Relaxed crystal structures

NaV3O6(SO4)2 (R32), relaxed in r2SCAN:
{"group": "R32", "cell": {"a": 6.954, "c": 17.556}, "sites": [["Na", "3a", 0, 0, 0], ["V", "9e", 0.4522, 0, 0.5], ["S", "6c", 0, 0, 0.3038], ["O", "6c", 0, 0, 0.3844], ["O", "18f", 0.0823, 0.5424, 0.8109], ["O", "18f", 0.1, 0.5444, 0.3942]]}

Na5VO4(SO4) (Pmn21), relaxed in r2SCAN:
{"group": "Pmn2_1", "cell": {"a": 7.415, "b": 11.347, "c": 5.452}, "sites": [["Na", "4b", 0.2534, 0.1589, 0.98], ["Na", "4b", 0.2415, 0.6443, 0.9652], ["Na", "2a", 0.5, 0.8992, 0.9721], ["V", "2a", 0, 0.9117, 0.9925], ["S", "2a", 0, 0.3947, 0.9772], ["O", "4b", 0.1923, 0.8397, 0.8974], ["O", "2a", 0, 0.0543, 0.8871], ["O", "2a", 0.5, 0.0841, 0.8055], ["O", "4b", 0.1643, 0.3458, 0.8608], ["O", "2a", 0, 0.5245, 0.9504], ["O", "2a", 0.5, 0.6382, 0.741]]}

Na5VO4(SO4) (Pc), relaxed in r2SCAN:
{"group": "Pc", "cell": {"a": 12.277, "b": 7.286, "c": 10.918, "beta": 115.49}, "sites": [["Na", "2a", 0, 0.0014, 0], ["Na", "2a", 0.0635, 0.2648, 0.7632], ["Na", "2a", 0.0774, 0.2324, 0.2987], ["Na", "2a", 0.2582, 0.2287, 0.0753], ["Na", "2a", 0.2703, 0.2546, 0.6321], ["Na", "2a", 0.5329, 0.2458, 0.9727], ["Na", "2a", 0.5446, 0.2691, 0.5295], ["Na", "2a", 0.7282, 0.2629, 0.3814], ["Na", "2a", 0.7374, 0.2406, 0.8583], ["Na", "2a", 0.8028, 0.4759, 0.1532], ["V", "2a", 0.8092, 0.0011, 0.6654], ["V", "2a", 0.9941, 0.4899, 0.0029], ["S", "2a", 0.3017, 0.0176, 0.8665], ["S", "2a", 0.5027, 0.4824, 0.7343], ["O", "2a", 0.0629, 0.3019, 0.9717], ["O", "2a", 0.0696, 0.3088, 0.5059], ["O", "2a", 0.2282, 0.0441, 0.2255], ["O", "2a", 0.251, 0.0611, 0.4564], ["O", "2a", 0.2943, 0.2221, 0.8703], ["O", "2a", 0.3742, 0.4662, 0.178], ["O", "2a", 0.4291, 0.0356, 0.413], ["O", "2a", 0.5113, 0.2783, 0.729], ["O", "2a", 0.5623, 0.4339, 0.1553], ["O", "2a", 0.5668, 0.4601, 0.3781], ["O", "2a", 0.7321, 0.1783, 0.0623], ["O", "2a", 0.7418, 0.2094, 0.6014], ["O", "2a", 0.81, 0.0258, 0.3212], ["O", "2a", 0.8476, 0.4993, 0.3827], ["O", "2a", 0.9556, 0.0042, 0.6858], ["O", "2a", 0.9934, 0.4672, 0.1584]]}

Na5VO4(SO4) (P-42m), relaxed in r2SCAN:
{"group": "P-42m", "cell": {"a": 5.154, "c": 8.596}, "sites": [["Na", "1a", 0, 0, 0], ["Na", "4m", 0, 0.5, 0.2641], ["V", "1d", 0.5, 0.5, 0], ["S", "1c", 0, 0, 0.5], ["O", "4n", 0.1664, 0.1664, 0.4011], ["O", "4n", 0.3042, 0.3042, 0.8884]]}

Na5VO4(SO4) (P21), relaxed in r2SCAN:
{"group": "P2_1", "cell": {"a": 5.239, "b": 10.263, "c": 8.195, "beta": 92.33}, "sites": [["Na", "2a", 0.0023, 0, 0.2566], ["Na", "2a", 0.0122, 0.7623, 0.9636], ["Na", "2a", 0.0394, 0.5229, 0.2865], ["Na", "2a", 0.482, 0.2611, 0.7386], ["Na", "2a", 0.493, 0.748, 0.7113], ["V", "2a", 0.4673, 0.0106, 0.9905], ["S", "2a", 0.0191, 0.2542, 0.4784], ["O", "2a", 0.0758, 0.8095, 0.6798], ["O", "2a", 0.1653, 0.3557, 0.5704], ["O", "2a", 0.191, 0.1425, 0.448], ["O", "2a", 0.2011, 0.7081, 0.4298], ["O", "2a", 0.2596, 0.1187, 0.8926], ["O", "2a", 0.2902, 0.9032, 0.1015], ["O", "2a", 0.3261, 0.597, 0.8832], ["O", "2a", 0.357, 0.4249, 0.1437]]}

Na5VO4(SO4) (P21), relaxed in r2SCAN:
{"group": "P2_1", "cell": {"a": 13.449, "b": 5.492, "c": 6.05, "beta": 97.07}, "sites": [["V", "2a", 0.8593, 0.992, 0.8014], ["O", "2a", 0.9587, 0.889, 0.6717], ["O", "2a", 0.7471, 0.89, 0.6657], ["O", "2a", 0.875, 0.9015, 0.0753], ["O", "2a", 0.1391, 0.8021, 0.2073], ["Na", "2a", 0.11, 0.9861, 0.8754], ["Na", "2a", 1.0084, 0.9808, 0.3368], ["Na", "2a", 0.7481, 0.9722, 0.2901], ["Na", "2a", 0.288, 0.9659, 0.3453], ["S", "2a", 0.3547, 0.9584, 0.8345], ["O", "2a", 0.2513, 0.9169, 0.7169], ["O", "2a", 0.4253, 0.8834, 0.678], ["O", "2a", 0.3676, 0.811, 0.0405], ["O", "2a", 0.6322, 0.7185, 0.1078], ["Na", "2a", 0.591, 0.9507, 0.7963]]}
